Relaxed structures from a DFT study of interstitial Rh in GaN (P63mc)

They can include metastable forms and reference structures, such as a clean host or a free molecule. Learned potentials proposed many of the starting structures, and made any amorphous part.

A periodic cell (Ga150N150Rh, charge +1, net moment 2 μB), relaxed in HSE06:
301
Lattice="15.9242 0 0 -7.9621 13.7908 0 0 0 15.534" pbc="T T T"
Ga -0.002 1.838 0.001
Ga 3.184 1.841 0
Ga 6.37 1.838 0.001
Ga 9.554 1.835 0.001
Ga 12.739 1.835 0.001
Ga -1.588 4.589 0.01
Ga 1.594 4.596 0
Ga 4.775 4.596 0
Ga 7.957 4.589 0.01
Ga 11.146 4.581 0.019
Ga -3.175 7.349 0.011
Ga 9.543 7.349 0.011
Ga 0.009 7.355 0.01
Ga 3.184 7.357 0.001
Ga 6.36 7.355 0.01
Ga -4.778 10.126 0.011
Ga -1.579 10.121 0.019
Ga 1.596 10.116 0.001
Ga 4.773 10.116 0.001
Ga 7.948 10.121 0.019
Ga -6.375 12.879 0.01
Ga -3.181 12.879 0.01
Ga 0.003 12.874 0.001
Ga 3.184 12.872 0
Ga 6.366 12.874 0.001
N -0.002 1.838 1.951
N 3.184 1.84 1.95
N 6.371 1.838 1.951
N 9.555 1.837 1.952
N 12.738 1.837 1.952
N -1.593 4.595 1.959
N 1.593 4.597 1.95
N 4.776 4.597 1.95
N 7.961 4.595 1.959
N 11.146 4.594 1.963
N -3.184 7.354 1.962
N 0.002 7.356 1.959
N 3.184 7.357 1.951
N 6.367 7.356 1.959
N 9.552 7.354 1.962
N -4.778 10.116 1.962
N -1.59 10.115 1.963
N 1.593 10.115 1.952
N 4.775 10.115 1.952
N 7.958 10.115 1.963
N -6.372 12.873 1.959
N -3.183 12.873 1.959
N 0.001 12.872 1.952
N 3.184 12.872 1.951
N 6.367 12.872 1.952
Ga 1.592 0.924 2.586
Ga 4.777 0.924 2.586
Ga 7.962 0.919 2.587
Ga 11.146 0.918 2.588
Ga 14.33 0.919 2.587
Ga 0.003 3.676 2.586
Ga 3.184 3.678 2.586
Ga 6.366 3.676 2.586
Ga 9.553 3.672 2.59
Ga 12.74 3.672 2.59
Ga -1.589 6.434 2.591
Ga 1.596 6.434 2.586
Ga 4.773 6.434 2.586
Ga 7.958 6.434 2.591
Ga 11.146 6.434 2.592
Ga -3.184 9.195 2.592
Ga 0.005 9.196 2.59
Ga 3.184 9.195 2.587
Ga 6.364 9.196 2.59
Ga 9.552 9.195 2.592
Ga -4.778 11.956 2.591
Ga -1.589 11.956 2.59
Ga 1.593 11.953 2.588
Ga 4.775 11.953 2.588
Ga 7.957 11.956 2.59
N 1.592 0.924 4.536
N 4.777 0.924 4.536
N 7.962 0.919 4.54
N 11.146 0.918 4.54
N 14.33 0.919 4.54
N 0.003 3.676 4.536
N 3.184 3.678 4.538
N 6.365 3.676 4.536
N 9.555 3.674 4.54
N 12.738 3.674 4.54
N -1.59 6.434 4.545
N 1.596 6.434 4.536
N 4.773 6.434 4.536
N 7.958 6.434 4.545
N 11.146 6.435 4.548
N -3.184 9.195 4.548
N 0.003 9.197 4.54
N 3.184 9.195 4.54
N 6.366 9.197 4.54
N 9.553 9.195 4.548
N -4.778 11.956 4.545
N -1.589 11.954 4.54
N 1.593 11.953 4.54
N 4.776 11.953 4.54
N 7.958 11.954 4.54
Ga -0.002 1.838 5.171
Ga 3.184 1.841 5.171
Ga 6.37 1.838 5.171
Ga 9.555 1.835 5.175
Ga 12.738 1.835 5.175
Ga -1.591 4.587 5.163
Ga 1.593 4.596 5.171
Ga 4.775 4.596 5.171
Ga 7.959 4.587 5.163
Ga 11.146 4.59 5.171
Ga -3.182 7.353 5.171
Ga 0.009 7.358 5.163
Ga 3.184 7.357 5.171
Ga 6.359 7.358 5.163
Ga 9.551 7.353 5.171
Ga -4.778 10.117 5.171
Ga -1.587 10.117 5.171
Ga 1.595 10.116 5.175
Ga 4.774 10.116 5.175
Ga 7.955 10.117 5.171
Ga -6.378 12.879 5.163
Ga -3.178 12.879 5.163
Ga 0.003 12.873 5.175
Ga 3.184 12.872 5.175
Ga 6.366 12.873 5.175
N -0.003 1.837 7.123
N 3.184 1.84 7.125
N 6.372 1.837 7.123
N 9.555 1.836 7.129
N 12.738 1.836 7.129
N -1.59 4.58 7.114
N 1.593 4.597 7.125
N 4.776 4.597 7.125
N 7.958 4.58 7.114
N 11.146 4.589 7.126
N -3.175 7.35 7.138
N 9.544 7.35 7.138
N 0.016 7.361 7.114
N 3.184 7.358 7.123
N 6.353 7.361 7.114
N -4.778 10.125 7.138
N -1.586 10.118 7.126
N 1.594 10.116 7.129
N 4.775 10.116 7.129
N 7.955 10.118 7.126
N -6.383 12.883 7.114
N -3.173 12.883 7.114
N 0.002 12.872 7.129
N 3.184 12.872 7.129
N 6.366 12.872 7.129
Ga -1.557 6.415 7.705
Ga 7.926 6.415 7.705
Ga 11.146 6.425 7.74
Ga -3.176 9.2 7.74
Ga 9.544 9.2 7.74
Ga -4.778 11.994 7.705
Ga 1.589 0.929 7.757
Ga 4.78 0.929 7.757
Ga 7.962 0.919 7.762
Ga 11.146 0.917 7.763
Ga 14.331 0.919 7.762
Ga 0.006 3.671 7.757
Ga 3.184 3.678 7.76
Ga 6.363 3.671 7.757
Ga 9.552 3.672 7.761
Ga 12.741 3.672 7.761
Ga 1.601 6.434 7.757
Ga 4.768 6.434 7.757
Ga 0.006 9.196 7.761
Ga 3.184 9.195 7.762
Ga 6.363 9.196 7.761
Ga -1.589 11.957 7.761
Ga 1.594 11.953 7.763
Ga 4.775 11.953 7.763
Ga 7.957 11.957 7.761
N 1.588 0.941 9.71
N 4.781 0.941 9.71
N 7.961 0.92 9.716
N 11.146 0.918 9.717
N 14.332 0.92 9.716
N 0.016 3.664 9.71
N 3.184 3.678 9.713
N 6.353 3.664 9.71
N 9.547 3.672 9.718
N 12.746 3.672 9.718
N -1.477 6.369 9.664
N 1.612 6.429 9.71
N 4.756 6.429 9.71
N 7.846 6.369 9.664
N 11.146 6.398 9.704
N -3.152 9.213 9.704
N 0.008 9.191 9.718
N 3.184 9.194 9.716
N 6.361 9.191 9.718
N 9.521 9.213 9.704
N -1.591 11.961 9.718
N 1.593 11.953 9.717
N 4.776 11.953 9.717
N 7.96 11.961 9.718
N -4.778 12.086 9.664
Ga -2.996 7.246 10.231
Ga 9.364 7.246 10.231
Ga -4.778 10.333 10.231
Ga -0.002 1.838 10.354
Ga 3.184 1.847 10.352
Ga 6.371 1.838 10.354
Ga 9.554 1.83 10.354
Ga 12.739 1.83 10.354
Ga -1.567 4.548 10.357
Ga 7.936 4.548 10.357
Ga 1.599 4.593 10.352
Ga 4.77 4.593 10.352
Ga 11.146 4.568 10.363
Ga 0.055 7.358 10.357
Ga 3.184 7.357 10.354
Ga 6.313 7.358 10.357
Ga -1.568 10.128 10.363
Ga 1.6 10.118 10.354
Ga 4.769 10.118 10.354
Ga 7.936 10.128 10.363
Ga -6.4 12.919 10.357
Ga -3.156 12.919 10.357
Ga 0.007 12.876 10.354
Ga 3.184 12.872 10.354
Ga 6.361 12.876 10.354
Rh -4.778 8.275 11.246
N -0.002 1.838 12.306
N 3.184 1.841 12.306
N 6.371 1.838 12.306
N 9.554 1.834 12.307
N 12.739 1.834 12.307
N -1.583 4.582 12.306
N 1.594 4.596 12.306
N 4.775 4.596 12.306
N 7.951 4.582 12.306
N 11.146 4.57 12.313
N 0.018 7.354 12.306
N 3.184 7.358 12.306
N 6.351 7.354 12.306
N -1.57 10.127 12.313
N 1.597 10.116 12.307
N 4.772 10.116 12.307
N 7.938 10.127 12.313
N -6.378 12.888 12.306
N -3.178 12.888 12.306
N 0.004 12.875 12.307
N 3.184 12.872 12.307
N 6.365 12.875 12.307
N -3.116 7.315 12.359
N 9.485 7.315 12.359
N -4.778 10.194 12.359
Ga 1.589 0.933 12.949
Ga 4.779 0.933 12.949
Ga 7.962 0.919 12.945
Ga 11.146 0.917 12.945
Ga 14.33 0.919 12.945
Ga 0.01 3.669 12.949
Ga 3.184 3.678 12.944
Ga 6.359 3.669 12.949
Ga 1.605 6.431 12.949
Ga 4.764 6.431 12.949
Ga 3.184 9.195 12.945
Ga 1.594 11.954 12.945
Ga 4.774 11.954 12.945
Ga 9.544 3.663 12.951
Ga 12.749 3.663 12.951
Ga -1.54 6.406 12.97
Ga 7.909 6.406 12.97
Ga 11.146 6.362 13.009
Ga -3.121 9.231 13.009
Ga 0.017 9.193 12.951
Ga 6.352 9.193 12.951
Ga 9.49 9.231 13.009
Ga -4.778 12.013 12.97
Ga -1.585 11.968 12.951
Ga 7.954 11.968 12.951
N 1.592 0.923 14.899
N 4.777 0.923 14.899
N 7.961 0.92 14.896
N 11.146 0.919 14.896
N 14.331 0.92 14.896
N 0.002 3.676 14.899
N 3.184 3.678 14.895
N 6.367 3.676 14.899
N 9.552 3.677 14.901
N 12.741 3.677 14.901
N -1.58 6.429 14.914
N 1.595 6.435 14.899
N 4.774 6.435 14.899
N 7.949 6.429 14.914
N 11.146 6.429 14.932
N -3.179 9.198 14.932
N 0.001 9.193 14.901
N 3.184 9.194 14.896
N 6.367 9.193 14.901
N 9.548 9.198 14.932
N -4.778 11.967 14.914
N -1.593 11.955 14.901
N 1.592 11.952 14.896
N 4.777 11.952 14.896
N 7.962 11.955 14.901

A periodic cell (Ga150N150Rh, net moment 1 μB), relaxed in HSE06:
301
Lattice="15.9242 0 0 -7.9621 13.7908 0 0 0 15.534" pbc="T T T"
Ga 3.186 1.839 -0.002
Ga 6.37 1.838 -0.001
Ga 9.555 1.836 -0.001
Ga 12.74 1.838 0
Ga -1.593 4.595 0.001
Ga 1.593 4.595 0.001
Ga 11.147 4.594 0
Ga -3.185 7.353 0.001
Ga -0.003 7.352 0.003
Ga -1.594 10.114 0
Ga -3.185 12.871 0
Ga -0.001 12.871 0.002
N 3.189 1.841 1.95
N 9.556 1.832 1.949
N 4.776 4.587 1.949
N 7.969 4.58 1.944
N 6.371 7.275 1.867
N -4.767 10.114 1.947
N -1.593 10.115 1.95
N 4.755 10.09 1.884
N 8.01 10.124 1.872
N -6.353 12.882 1.936
N 3.173 12.871 1.934
N 6.377 12.894 1.917
N 0.005 1.843 1.951
N 6.371 1.836 1.951
N 12.739 1.839 1.953
N -1.592 4.595 1.953
N 1.594 4.596 1.952
N 11.148 4.594 1.951
N -3.184 7.353 1.953
N -0.002 7.352 1.955
N 3.183 7.352 1.953
N 9.554 7.352 1.95
N 1.585 10.111 1.952
N -3.181 12.873 1.952
N -0.002 12.871 1.955
Ga 6.417 9.116 2.418
Ga 4.782 11.956 2.543
Ga 1.598 0.923 2.585
Ga 4.779 0.92 2.585
Ga 7.963 0.919 2.586
Ga 11.148 0.914 2.586
Ga 14.336 0.923 2.583
Ga 0.002 3.679 2.587
Ga 3.186 3.676 2.586
Ga 6.374 3.675 2.584
Ga 9.558 3.669 2.585
Ga 12.74 3.676 2.587
Ga -1.594 6.432 2.589
Ga 1.592 6.434 2.587
Ga 4.779 6.429 2.575
Ga 7.966 6.42 2.59
Ga 11.147 6.433 2.585
Ga -3.182 9.192 2.583
Ga -0.007 9.191 2.582
Ga 3.187 9.197 2.578
Ga 9.557 9.195 2.58
Ga -4.774 11.952 2.583
Ga -1.593 11.952 2.587
Ga 1.591 11.95 2.585
Ga 7.971 11.962 2.552
N 6.819 8.837 4.308
Rh 6.223 10.665 4.318
N 4.781 0.924 4.54
N 7.958 0.922 4.542
N 11.132 0.947 4.541
N 1.615 0.956 4.54
N 14.346 0.977 4.541
N 0.005 3.691 4.54
N 3.19 3.688 4.54
N 6.37 3.67 4.54
N 9.573 3.656 4.538
N 12.743 3.682 4.54
N 8.02 6.337 4.541
N -1.592 6.429 4.542
N 1.582 6.426 4.542
N 4.775 6.435 4.537
N 11.166 6.422 4.538
N -3.158 9.185 4.536
N -0.048 9.181 4.535
N 3.03 9.158 4.544
N 9.684 9.171 4.538
N -4.756 11.959 4.542
N -1.595 11.953 4.543
N 1.569 11.955 4.547
N 4.72 12.144 4.519
N 8.036 12.051 4.523
Ga 6.368 1.838 5.177
Ga 9.548 1.841 5.181
Ga 0.019 1.865 5.178
Ga 3.201 1.858 5.178
Ga 12.732 1.853 5.177
Ga 7.985 4.545 5.182
Ga -1.591 4.596 5.177
Ga 1.594 4.596 5.177
Ga 4.781 4.594 5.174
Ga 11.151 4.59 5.174
Ga -3.179 7.35 5.176
Ga -0.008 7.348 5.178
Ga 3.168 7.327 5.187
Ga 6.425 7.25 5.18
Ga 9.571 7.326 5.167
Ga -4.706 10.122 5.185
Ga -1.604 10.117 5.181
Ga 1.484 10.119 5.19
Ga -6.32 12.921 5.183
Ga -3.175 12.883 5.178
Ga -0.017 12.882 5.18
Ga 3.129 12.925 5.195
Ga 6.383 12.986 5.245
Ga 8.21 10.079 5.298
Ga 4.38 10.133 5.401
N 0.004 1.843 7.134
N 3.19 1.846 7.132
N 6.368 1.84 7.131
N 9.549 1.841 7.135
N 12.736 1.84 7.134
N -1.593 4.596 7.132
N 1.592 4.594 7.131
N 4.778 4.601 7.129
N 7.963 4.589 7.137
N 11.146 4.593 7.13
N -3.184 7.355 7.131
N -0.005 7.355 7.134
N 3.173 7.352 7.142
N 6.367 7.353 7.129
N 9.559 7.352 7.129
N -4.765 10.117 7.14
N -1.6 10.118 7.135
N 1.564 10.115 7.145
N -6.359 12.883 7.137
N -3.183 12.877 7.133
N -0.008 12.875 7.135
N 3.166 12.883 7.148
N 8.004 10.108 7.199
N 6.369 12.888 7.172
N 4.686 10.113 7.268
Ga 6.361 9.198 7.743
Ga 1.598 0.931 7.772
Ga 4.778 0.923 7.77
Ga 7.958 0.923 7.771
Ga 11.14 0.932 7.778
Ga 14.333 0.944 7.789
Ga 0 3.681 7.77
Ga 3.187 3.682 7.768
Ga 6.368 3.678 7.767
Ga 9.555 3.677 7.773
Ga 12.738 3.68 7.768
Ga -1.596 6.432 7.769
Ga 1.581 6.426 7.772
Ga 4.774 6.437 7.77
Ga 7.967 6.432 7.766
Ga 11.15 6.429 7.764
Ga -3.18 9.19 7.776
Ga -0.024 9.189 7.78
Ga 9.593 9.174 7.809
Ga -4.771 11.956 7.774
Ga -1.597 11.955 7.773
Ga 1.577 11.956 7.782
Ga 4.761 11.984 7.803
Ga 7.974 11.967 7.78
Ga 3.109 9.162 7.852
N 1.594 0.924 9.722
N 4.777 0.921 9.721
N 7.96 0.92 9.723
N 11.144 0.924 9.727
N 14.331 0.93 9.733
N -0.002 3.679 9.722
N 3.183 3.679 9.72
N 6.368 3.677 9.718
N 9.555 3.677 9.723
N 12.739 3.678 9.721
N -1.595 6.434 9.722
N 1.584 6.431 9.722
N 4.772 6.436 9.721
N 7.962 6.435 9.717
N 11.149 6.432 9.717
N -3.184 9.191 9.725
N -0.011 9.191 9.729
N 6.364 9.197 9.705
N 9.566 9.187 9.744
N -4.775 11.953 9.723
N -1.595 11.952 9.724
N 1.586 11.952 9.731
N 4.772 11.964 9.743
N 7.964 11.958 9.727
N 3.156 9.183 9.774
Ga 6.368 7.357 10.346
Ga 7.961 10.112 10.346
Ga 0.003 1.844 10.362
Ga 3.187 1.842 10.358
Ga 6.368 1.84 10.358
Ga 9.551 1.841 10.361
Ga 12.736 1.844 10.363
Ga -1.594 4.596 10.359
Ga 1.59 4.594 10.36
Ga 4.777 4.595 10.353
Ga 7.96 4.595 10.352
Ga 11.147 4.596 10.358
Ga 3.175 7.338 10.372
Ga 9.558 7.345 10.359
Ga -3.186 7.352 10.36
Ga -0.006 7.352 10.363
Ga -4.769 10.116 10.365
Ga -1.598 10.114 10.365
Ga 1.569 10.118 10.38
Ga 4.771 10.113 10.351
Ga -6.365 12.876 10.357
Ga -3.185 12.875 10.36
Ga -0.006 12.875 10.362
Ga 3.175 12.878 10.367
Ga 6.371 12.879 10.361
N 0.002 1.841 12.31
N 3.186 1.84 12.308
N 6.369 1.838 12.309
N 9.552 1.838 12.31
N 12.737 1.841 12.311
N -1.593 4.596 12.311
N 1.591 4.595 12.311
N 4.777 4.591 12.302
N 7.962 4.59 12.301
N 11.147 4.595 12.309
N 3.177 7.346 12.312
N 6.369 7.35 12.298
N 9.559 7.348 12.302
N -3.186 7.353 12.311
N -0.003 7.353 12.314
N -4.771 10.116 12.309
N -1.595 10.114 12.314
N 1.58 10.116 12.321
N 4.773 10.111 12.302
N 7.964 10.112 12.297
N -6.364 12.875 12.304
N -3.184 12.873 12.31
N -0.004 12.873 12.312
N 3.177 12.874 12.313
N 6.369 12.877 12.306
Ga 1.594 0.922 12.944
Ga 4.777 0.92 12.946
Ga 7.96 0.92 12.947
Ga 11.145 0.922 12.947
Ga 14.332 0.925 12.942
Ga -0.001 3.678 12.948
Ga 3.184 3.677 12.945
Ga 6.369 3.676 12.942
Ga 9.554 3.676 12.944
Ga 12.739 3.678 12.949
Ga -1.595 6.433 12.949
Ga 4.772 6.428 12.931
Ga 7.967 6.429 12.928
Ga 11.148 6.432 12.948
Ga -3.185 9.192 12.949
Ga 3.176 9.189 12.932
Ga 6.37 9.191 12.927
Ga 9.56 9.189 12.927
Ga -4.775 11.953 12.944
Ga -1.594 11.953 12.949
Ga 4.775 11.954 12.932
Ga 7.965 11.956 12.927
Ga 1.587 6.431 12.952
Ga -0.007 9.191 12.954
Ga 1.586 11.954 12.95
N 1.594 0.924 14.893
N 4.778 0.919 14.897
N 7.962 0.918 14.898
N 11.148 0.92 14.895
N 14.333 0.929 14.888
N 0 3.678 14.899
N 3.184 3.676 14.896
N 6.37 3.675 14.894
N 9.558 3.672 14.894
N 12.74 3.677 14.899
N -1.594 6.433 14.9
N 1.588 6.433 14.902
N 4.763 6.423 14.875
N 7.976 6.422 14.872
N 11.149 6.432 14.899
N -3.182 9.191 14.898
N -0.004 9.19 14.903
N 3.17 9.184 14.876
N 6.375 9.185 14.876
N 9.57 9.184 14.871
N 1.587 11.95 14.898
N -4.773 11.951 14.893
N -1.593 11.952 14.899
N 4.776 11.956 14.878
N 7.968 11.963 14.87
Ga 0.001 1.839 15.532
Ga 4.777 4.593 15.53
Ga 7.966 4.591 15.529
Ga 6.371 7.324 15.475
Ga 3.184 7.353 15.529
Ga 9.554 7.353 15.528
Ga -4.775 10.111 15.529
Ga 1.59 10.111 15.532
Ga 4.765 10.108 15.486
Ga 7.983 10.119 15.479
Ga -6.364 12.875 15.522
Ga 3.181 12.871 15.522
Ga 6.373 12.877 15.508

A periodic cell (Ga150N150Rh, charge -1), relaxed in HSE06:
301
Lattice="15.9242 0 0 -7.9621 13.7908 0 0 0 15.534" pbc="T T T"
Ga 12.742 1.847 0.001
Ga 9.584 1.853 0.002
Ga 3.254 1.975 0.047
Ga -1.607 4.621 0.006
Ga 4.82 4.636 0.004
Ga 7.989 4.615 0.002
Ga 11.153 4.6 0.001
Ga -3.171 7.33 0.006
Ga 6.365 7.337 0.004
Ga 9.563 7.353 0.001
Ga 7.905 10.018 0.017
Ga 4.758 10.102 0.002
Ga -3.032 12.863 0.048
Ga 0.056 12.888 0.004
Ga 3.167 12.876 0.004
Ga 6.259 12.869 0.017
Ga -6.764 12.643 0.244
N -0.014 1.838 1.96
N 9.565 1.846 1.958
N 12.738 1.84 1.958
N 3.196 1.862 1.993
N 6.391 1.851 1.957
N -1.598 4.6 1.962
N 1.592 4.595 1.951
N 4.789 4.603 1.963
N 7.974 4.602 1.958
N 11.15 4.599 1.957
N -3.184 7.349 1.962
N 6.367 7.343 1.96
N -0.003 7.353 1.953
N 3.183 7.351 1.956
N 9.556 7.353 1.958
N -4.785 10.101 1.96
N -1.594 10.113 1.951
N 1.588 10.113 1.956
N 4.766 10.106 1.96
N 7.937 10.087 1.975
N -3.158 12.869 1.993
N 0.011 12.879 1.963
N 3.173 12.875 1.96
N 6.334 12.863 1.975
N -6.478 12.809 2.12
Ga 1.588 0.921 2.573
Ga 4.792 0.927 2.584
Ga 7.973 0.925 2.593
Ga 11.149 0.922 2.595
Ga 14.326 0.917 2.598
Ga -0.001 3.679 2.587
Ga 3.188 3.697 2.606
Ga 6.38 3.684 2.593
Ga 9.561 3.681 2.594
Ga 12.74 3.679 2.593
Ga -1.592 6.436 2.596
Ga 1.588 6.432 2.584
Ga 4.774 6.434 2.597
Ga 7.965 6.436 2.595
Ga 11.148 6.435 2.593
Ga -3.184 9.192 2.586
Ga -0.005 9.191 2.584
Ga 3.173 9.187 2.592
Ga 6.346 9.17 2.604
Ga 9.55 9.19 2.598
Ga -4.778 11.947 2.573
Ga -1.573 11.945 2.606
Ga 1.589 11.95 2.597
Ga 4.745 11.943 2.604
Ga 7.864 11.895 2.698
N 1.59 0.92 4.536
N 4.784 0.923 4.541
N 7.968 0.92 4.545
N 11.147 0.917 4.548
N -0.002 3.678 4.542
N 6.374 3.682 4.545
N 9.557 3.679 4.547
N 12.738 3.677 4.546
N -1.592 6.435 4.547
N 1.589 6.436 4.54
N 4.773 6.436 4.549
N 7.961 6.436 4.548
N 11.146 6.434 4.546
N -3.185 9.191 4.541
N -0.001 9.19 4.54
N 3.178 9.19 4.546
N -4.778 11.949 4.536
N 1.591 11.948 4.549
N 14.326 0.914 4.551
N 3.185 3.688 4.553
N 6.355 9.183 4.554
N 9.547 9.191 4.551
N -1.583 11.947 4.553
N 4.761 11.944 4.554
N 7.922 11.928 4.616
Ga -0.001 1.837 5.173
Ga 3.185 1.839 5.164
Ga 6.374 1.841 5.174
Ga 9.557 1.841 5.182
Ga 12.737 1.84 5.183
Ga -1.593 4.596 5.179
Ga 1.588 4.599 5.178
Ga 4.78 4.598 5.182
Ga 7.965 4.598 5.182
Ga 11.148 4.598 5.183
Ga 6.365 7.347 5.188
Ga -3.185 7.355 5.179
Ga -0.001 7.354 5.18
Ga 3.179 7.352 5.182
Ga 9.555 7.352 5.183
Ga -4.779 10.113 5.173
Ga -1.592 10.108 5.178
Ga 1.587 10.11 5.182
Ga 4.767 10.107 5.19
Ga 7.949 10.086 5.207
Ga -6.377 12.867 5.162
Ga -3.185 12.871 5.164
Ga 0.002 12.873 5.182
Ga 3.175 12.871 5.188
Ga 6.34 12.873 5.207
N -0.006 1.839 7.124
N 3.185 1.842 7.115
N 6.378 1.843 7.122
N 9.558 1.841 7.132
N 12.736 1.841 7.132
N -1.594 4.597 7.129
N 1.589 4.6 7.126
N 4.781 4.599 7.129
N 7.966 4.598 7.132
N 11.148 4.597 7.134
N -3.185 7.353 7.129
N 0 7.355 7.132
N 3.182 7.353 7.134
N 6.368 7.351 7.138
N 9.555 7.351 7.132
N -4.779 10.108 7.124
N -1.591 10.108 7.126
N 1.59 10.111 7.134
N 4.772 10.11 7.141
N 7.955 10.098 7.145
N -6.376 12.868 7.117
N -3.182 12.87 7.115
N 0.004 12.873 7.129
N 3.181 12.871 7.138
N 6.353 12.872 7.145
Ga 1.592 0.919 7.749
Ga 4.782 0.922 7.743
Ga -4.777 11.952 7.749
Ga 7.965 0.92 7.765
Ga 11.147 0.92 7.772
Ga 14.328 0.921 7.768
Ga 0 3.678 7.762
Ga 3.184 3.68 7.754
Ga 6.372 3.679 7.765
Ga 9.557 3.679 7.77
Ga 12.74 3.678 7.77
Ga -1.593 6.435 7.768
Ga 1.59 6.434 7.772
Ga 4.775 6.433 7.772
Ga 7.963 6.435 7.772
Ga 11.148 6.436 7.77
Ga -3.184 9.193 7.762
Ga -0.003 9.192 7.772
Ga 3.179 9.19 7.774
Ga 6.363 9.188 7.781
Ga 9.554 9.189 7.768
Ga -1.59 11.95 7.754
Ga 4.769 11.949 7.781
Ga 7.954 11.947 7.754
Ga 1.589 11.951 7.772
N 1.594 0.925 9.692
N 4.791 0.927 9.682
N 7.97 0.92 9.712
N 11.149 0.92 9.722
N 14.325 0.915 9.711
N 0.001 3.683 9.707
N 3.187 3.691 9.697
N 6.375 3.684 9.712
N 9.558 3.68 9.72
N 12.741 3.677 9.72
N -1.592 6.436 9.718
N 1.591 6.435 9.722
N 4.776 6.437 9.721
N 7.964 6.437 9.722
N 11.148 6.437 9.72
N -3.179 9.191 9.707
N -0.001 9.193 9.722
N 3.181 9.191 9.724
N 6.364 9.19 9.729
N 9.548 9.19 9.711
N -4.771 11.95 9.692
N -1.579 11.947 9.697
N 4.771 11.948 9.729
N 7.945 11.942 9.695
N 1.594 11.95 9.721
Ga -0.004 1.84 10.333
Ga 3.198 1.846 10.318
Ga 6.376 1.842 10.346
Ga -4.778 10.108 10.333
Ga -6.379 12.866 10.316
Ga -3.171 12.879 10.318
Ga 9.557 1.84 10.357
Ga 12.743 1.839 10.36
Ga -1.588 4.597 10.358
Ga 1.595 4.592 10.358
Ga 4.778 4.596 10.355
Ga 7.965 4.598 10.357
Ga 11.151 4.599 10.358
Ga -3.183 7.358 10.358
Ga -0.001 7.354 10.36
Ga 3.183 7.352 10.36
Ga 6.37 7.352 10.36
Ga 9.556 7.357 10.36
Ga -1.595 10.117 10.358
Ga 1.589 10.113 10.36
Ga 4.772 10.11 10.364
Ga 7.96 10.114 10.357
Ga 0 12.873 10.355
Ga 3.182 12.873 10.36
Ga 6.37 12.869 10.357
N 3.222 1.871 12.24
N -6.404 12.851 12.235
N -3.139 12.887 12.24
N -0.028 1.849 12.263
N 9.566 1.845 12.307
N 12.74 1.84 12.311
N 6.397 1.854 12.287
N -1.59 4.6 12.305
N 1.595 4.594 12.31
N 4.788 4.604 12.302
N 7.973 4.603 12.307
N 11.153 4.6 12.309
N -3.181 7.355 12.305
N 0.001 7.355 12.31
N 3.184 7.353 12.311
N 6.372 7.351 12.308
N 9.557 7.355 12.311
N -4.782 10.084 12.263
N -1.594 10.117 12.31
N 1.59 10.113 12.311
N 4.77 10.109 12.315
N 7.953 10.106 12.31
N 0.012 12.877 12.302
N 3.183 12.874 12.308
N 6.359 12.867 12.31
Ga 4.789 0.926 12.922
Ga 7.97 0.924 12.941
Ga 11.152 0.921 12.945
Ga 14.34 0.917 12.94
Ga 1.605 0.957 12.886
Ga 3.195 3.671 12.948
Ga 6.378 3.681 12.941
Ga 9.562 3.682 12.943
Ga 12.747 3.68 12.944
Ga -1.593 6.435 12.945
Ga 1.591 6.43 12.947
Ga 4.779 6.434 12.944
Ga 7.967 6.439 12.945
Ga 11.153 6.44 12.944
Ga -0.006 9.195 12.947
Ga 3.178 9.19 12.949
Ga 6.364 9.188 12.943
Ga 9.557 9.202 12.94
Ga -4.738 11.943 12.886
Ga 4.77 11.95 12.943
Ga -1.593 11.963 12.948
Ga 1.592 11.954 12.944
Ga 7.966 11.954 12.945
Ga 0.003 3.667 12.953
Ga -3.192 9.201 12.953
Rh -5.13 13.587 14.732
N 1.579 1.435 14.752
N -4.337 11.682 14.752
N 8.018 0.933 14.897
N 11.16 0.921 14.9
N 14.32 0.911 14.903
N 4.919 1.001 14.865
N -0.043 3.745 14.901
N 6.41 3.719 14.897
N 9.57 3.686 14.897
N 12.737 3.682 14.9
N 3.245 3.781 14.897
N -1.589 6.437 14.896
N 1.591 6.442 14.899
N 7.971 6.445 14.9
N 11.15 6.431 14.9
N 4.783 6.456 14.896
N -3.148 9.122 14.901
N 6.326 9.15 14.897
N 0.005 9.189 14.899
N 3.173 9.186 14.901
N 9.542 9.188 14.903
N 7.734 11.82 14.902
N 1.613 11.946 14.896
N 4.718 11.936 14.897
N -1.473 11.952 14.897
Ga -0.028 1.899 15.531
Ga 6.446 1.882 15.531
Ga 1.593 4.595 15.519
Ga 0 7.354 15.529
Ga 3.181 7.35 15.532
Ga -4.738 10.059 15.531
Ga -1.594 10.114 15.519
Ga 1.587 10.112 15.532
